Relaxed surfaces of PbSe4 (P21)

Miller indices refer to the conventional cell with roughly a = 4.9 Å, b = 4.2 Å, c = 27.8 Å, beta = 90.3°. A slab's termination, or an adsorbate's site, needn't be the most stable one. Unless it was free, the lattice is the bulk crystal's, which may come from another functional.

A (001) slab (4 Pb and 16 Se atoms), relaxed in r2SCAN+rVV10 with the first 13 atoms held:
20
Lattice="4.1832 0 0 0 4.8643 0 0 0 40.0821" pbc="T T F"
Se 1.649 2.498 12.034
Se 3.117 4.14 12.933
Se 1.013 0.992 15.104
Se 3.722 2.608 16.023
Se 1.024 4.272 16.891
Pb 3.145 0.713 19.487
Se 1.038 2.687 19.714
Se 3.138 0.239 22.294
Pb 1.043 3.161 22.526
Pb 3.135 1.614 25.45
Se 1.046 4.535 25.682
Se 3.129 2.088 28.262
Pb 1.054 4.061 28.489
Se 1.006 0.705 7.22
Se 3.745 2.362 8.085
Se 1.036 4.003 8.981
Se 3.127 0.854 11.162
Se 3.104 0.539 31.1
Se 1.621 2.202 31.983
Se 3.066 3.832 32.881
